Relaxed structures: P-4m2 Si3Ge(112) [diamond structure (110)] on Ia-3 Y2O3(110)

2 cells of Si3Ge(112) on 1 of Y2O3(110), with [20-1] along [1-1-1]; the film is strained by −3.2% and −3.5% in the plane and +2.3% along its normal. The learned potential PET-MAD placed the film on the substrate, for up to three pairs of terminations. DFT then relaxed up to 6 Å on each side of the interface, with the rest of the substrate held and the rest of the film rigid, and the same atoms of each slab alone.

The strained slab of P-4m2 Si3Ge(112) [diamond structure (110)] alone (Ge24H8Si72), relaxed in r2SCAN+rVV10:
104
Lattice="9.167 0 0 -3.0557 8.6428 0 0 0 38.4" pbc="T T F"
Ge 0.473 0.696 7.477
Ge 3.527 5.016 7.477
Si 6.568 2.746 7.675
Si 0.455 7.068 7.676
Si 7.436 0.711 8.378
Si 4.363 2.968 8.354
Si 1.323 5.034 8.379
Si -1.75 7.29 8.355
Si 0.981 1.391 9.836
Si 7.182 3.618 9.798
Si 4.036 5.713 9.836
Si 1.07 7.94 9.798
Ge 3.341 1.509 9.897
Si 0.323 3.618 9.923
Ge 6.397 5.83 9.897
Si 3.378 7.94 9.923
Ge 6.429 2.591 11.835
Ge 0.317 6.913 11.835
Si 0.311 0.405 11.87
Si 7.171 0.363 11.886
Si 4.086 2.538 11.919
Si 1.06 4.685 11.887
Si 3.367 4.726 11.87
Si -2.026 6.86 11.919
Si 1.073 1.428 13.853
Si 3.37 1.482 13.869
Ge 0.293 3.632 13.859
Si 7.119 3.61 13.877
Si 4.129 5.749 13.853
Si 6.426 5.804 13.869
Si 1.008 7.931 13.877
Ge 3.349 7.953 13.859
Ge 0.286 0.396 15.841
Si 4.121 2.513 15.835
Ge 3.342 4.717 15.841
Si -1.99 6.835 15.835
Si 7.112 0.374 15.859
Si 6.419 2.568 15.851
Si 1.001 4.695 15.859
Si 0.308 6.889 15.851
Si 0.994 1.459 17.841
Ge 3.335 1.481 17.824
Si 7.17 3.599 17.818
Si 0.3 3.653 17.833
Si 4.049 5.781 17.841
Ge 6.391 5.802 17.824
Si 1.059 7.92 17.818
Si 3.356 7.974 17.833
Si 0.293 0.417 19.816
Si 7.163 0.363 19.8
Si 4.042 2.545 19.824
Ge 6.383 2.567 19.806
Si 1.051 4.684 19.8
Si 3.349 4.738 19.816
Si -2.069 6.866 19.824
Ge 0.272 6.888 19.806
Si 1.044 1.448 21.782
Si 3.342 1.502 21.798
Si 7.091 3.63 21.806
Ge 0.265 3.652 21.788
Si 4.1 5.769 21.782
Si 6.398 5.824 21.798
Si 0.979 7.951 21.806
Ge 3.321 7.973 21.788
Ge 0.258 0.416 23.771
Si 7.083 0.394 23.788
Si 4.093 2.533 23.765
Si 6.39 2.588 23.78
Si 0.972 4.715 23.788
Ge 3.313 4.737 23.771
Si -2.018 6.855 23.765
Si 0.279 6.909 23.78
Si 7.139 3.606 25.739
Si 0.269 3.661 25.75
Si 1.027 7.927 25.739
Si 3.325 7.982 25.75
Si 0.987 1.478 25.765
Ge 3.327 1.496 25.752
Si 4.043 5.799 25.765
Ge 6.382 5.817 25.752
Si 0.268 0.419 27.713
Si 7.131 0.355 27.714
Si 4.048 2.555 27.746
Ge 6.392 2.58 27.74
Si 1.019 4.676 27.714
Si 3.323 4.74 27.713
Si -2.064 6.876 27.746
Ge 0.281 6.902 27.74
Si 1.01 1.418 29.688
Si 3.311 1.507 29.696
Ge 0.277 3.636 29.708
Si 7.112 3.655 29.726
Si 4.066 5.739 29.688
Si 6.366 5.829 29.696
Si 1 7.976 29.726
Ge 3.333 7.958 29.708
H 6.967 0.087 30.903
H 0.481 0.661 30.861
H 3.81 2.274 30.876
H 6.567 2.891 30.887
H 0.856 4.408 30.903
H 3.537 4.982 30.861
H -2.302 6.595 30.876
H 0.456 7.212 30.887

The interface (Ge24H8O60Si72Y40), relaxed in r2SCAN+rVV10:
204
Lattice="9.167 0 0 -3.0557 8.6428 0 0 0 56" pbc="T T F"
O 3.828 2.338 7.035
O 0.858 4.26 6.972
Y 4.315 0.217 7.161
O 6.652 5.924 7.19
O 2.449 6.985 7.233
Y 1.542 2.227 7.34
Y 4.61 6.529 7.367
O -0.659 1.963 7.542
Y -1.24 4.171 7.514
O 2.268 0.02 7.579
Y 1.724 5.346 8.681
O 5.252 7.834 8.916
O 5.252 0.819 8.98
O 4.039 5.229 8.958
Y -1.715 7.266 8.991
Y 4.409 2.998 9.071
O 6.603 3.384 9.213
O -0.465 5.402 9.214
Y 7.477 1.26 9.318
O 2.087 3.108 9.257
O -0.732 8.544 10.628
O 2.057 6.441 10.702
Y 4.379 6.633 10.748
O -0.462 2.312 10.894
Y 4.58 0.002 10.98
Y -1.515 4.332 10.966
O 6.586 6.342 11.029
Y 1.736 2.026 11.198
O 4.054 2.213 11.198
O 6.852 0.077 11.29
Y -1.329 7.422 12.588
O 6.584 3.242 12.667
O -0.473 5.26 12.748
O 4.05 5.587 12.675
Y 7.838 1.361 12.831
Y 1.726 5.683 12.831
O 2.061 3.468 12.913
O 0.862 0.806 12.995
O 0.861 7.841 12.986
Y 4.385 3.381 13.074
O 3.917 8.638 14.383
Y 7.441 4.462 14.459
O -2.329 6.713 14.464
O 3.783 1.839 14.621
Y 1.528 2.161 14.702
Y 4.583 6.482 14.702
O -0.727 2.482 14.783
O 2.329 6.251 14.94
Y 1.726 8.502 14.945
O 5.25 4.326 15.021
Y 7.838 0.94 16.33
O 2.194 3.515 16.409
O -0.862 5.123 16.418
O 0.994 0.853 16.491
Y 4.385 2.96 16.573
Y -1.726 7.282 16.573
O 5.638 1.08 16.737
O 5.117 7.377 16.729
O 0.473 7.704 16.656
Y 1.329 5.542 16.816
O 5.385 4.231 18.125
O 8.173 2.119 18.206
Y 1.329 2.301 18.201
Y 4.583 0 18.444
Y -1.528 4.321 18.444
O 2.583 6.624 18.363
O 3.529 2.018 18.526
Y 4.782 6.342 18.688
O -2.061 6.524 18.682
O 0.727 4.412 18.764
Y 4.776 3.093 20.135
O 1.003 1.262 20.168
O 0.459 7.582 20.18
O 5.617 0.933 20.266
Y 7.822 1.341 20.284
Y 1.704 5.679 20.31
O 7.017 3.525 20.432
O 3.89 5.145 20.44
O 5.113 7.781 20.379
Y -1.754 7.702 20.547
O 3.657 2.291 21.919
O 0.789 4.309 21.914
Y 4.312 0.15 21.968
O 6.792 6.17 22.15
Y 1.484 2.13 22.217
Y 4.508 6.446 22.17
O 2.289 6.885 22.25
O 8.502 1.704 22.4
Y -1.434 4.138 22.412
O -0.93 8.574 22.535
O 6.265 2.86 23.178
O 3.768 4.913 23.362
Y 1.716 5.3 23.763
Y -1.799 7.263 24.04
Y 7.27 1.14 24.064
Y 4.344 3.023 24.065
O 5.061 0.798 24.315
O 5.165 7.669 24.322
O 2.014 3.103 24.376
O -0.592 5.421 24.434
Si 4.723 0.339 25.949
Ge 5.685 4.811 25.916
Si 4.761 6.973 25.917
Ge 2.406 0.361 26.002
Si 1.669 2.563 25.968
Si -1.133 4.856 26.006
Si -0.601 2.633 26.077
Si 2.467 6.856 26.052
Si 5.565 1.607 27.84
Ge 2.596 3.744 27.869
Ge 5.6 8.074 27.891
Si 7.862 1.626 28.024
Si 4.952 3.841 27.962
Si -0.454 5.949 27.97
Si 1.839 5.946 28.058
Si -1.236 8.113 28.076
Si 4.861 0.594 29.88
Si 1.865 2.722 29.921
Si -1.25 4.888 29.916
Si 4.91 7.036 29.937
Si 2.563 0.536 29.99
Ge -0.478 2.688 29.96
Si 5.612 4.841 29.963
Ge 2.588 7.033 29.987
Ge 5.626 1.61 31.917
Si 7.967 1.632 31.935
Si 2.549 3.76 31.927
Si 4.846 3.814 31.911
Ge -0.485 5.932 31.917
Si 1.856 5.954 31.935
Si -1.265 8.136 31.911
Si 5.604 8.081 31.927
Ge 2.577 0.525 33.899
Si 4.918 0.547 33.917
Si -0.5 2.674 33.909
Si 1.798 2.729 33.893
Ge 5.633 4.846 33.899
Si -1.193 4.868 33.917
Si 2.556 6.996 33.909
Si 4.854 7.05 33.893
Si 5.619 1.589 35.891
Si 7.916 1.644 35.876
Ge 2.584 3.761 35.882
Si 4.926 3.783 35.899
Si -0.493 5.91 35.891
Si 1.805 5.965 35.876
Si -1.186 8.104 35.899
Ge 5.64 8.082 35.882
Si 2.57 0.504 37.873
Si 4.868 0.558 37.858
Ge -0.464 2.676 37.864
Si 1.877 2.697 37.881
Si 5.626 4.825 37.873
Si -1.244 4.88 37.858
Ge 2.592 6.997 37.864
Si 4.933 7.019 37.881
Ge 5.654 1.59 39.846
Si 4.875 3.794 39.84
Ge -0.457 5.912 39.846
Si -1.236 8.116 39.84
Si 7.996 1.612 39.864
Si 2.577 3.74 39.856
Si 1.884 5.933 39.864
Si 5.633 8.061 39.856
Ge 2.606 0.505 41.828
Si 4.947 0.527 41.846
Si -0.471 2.654 41.838
Si 1.826 2.709 41.822
Si -1.164 4.848 41.846
Ge 5.662 4.826 41.828
Si 2.584 6.976 41.838
Si 4.882 7.03 41.822
Si 5.65 1.582 43.807
Si 7.947 1.636 43.797
Ge 2.592 3.747 43.81
Si 4.932 3.765 43.823
Si -0.462 5.903 43.807
Si 1.836 5.957 43.797
Si -1.179 8.086 43.823
Ge 5.648 8.068 43.81
Si 2.596 0.502 45.771
Si 4.9 0.566 45.772
Ge -0.473 2.662 45.798
Si 1.872 2.687 45.804
Si 5.652 4.823 45.771
Si -1.211 4.887 45.772
Ge 2.583 6.983 45.798
Si 4.927 7.009 45.804
Si 4.909 3.824 47.746
Si -1.202 8.145 47.746
Ge 5.642 1.606 47.766
Si 7.975 1.588 47.784
Si 2.609 3.735 47.754
Ge -0.469 5.927 47.766
Si 1.863 5.909 47.784
Si 5.664 8.056 47.754
H 2.383 0.26 48.919
H -0.648 2.351 48.945
H 2.11 2.968 48.934
H 5.438 4.581 48.919
H 2.408 6.673 48.945
H 5.165 7.29 48.934
H 5.063 0.834 48.961
H -1.048 5.155 48.961
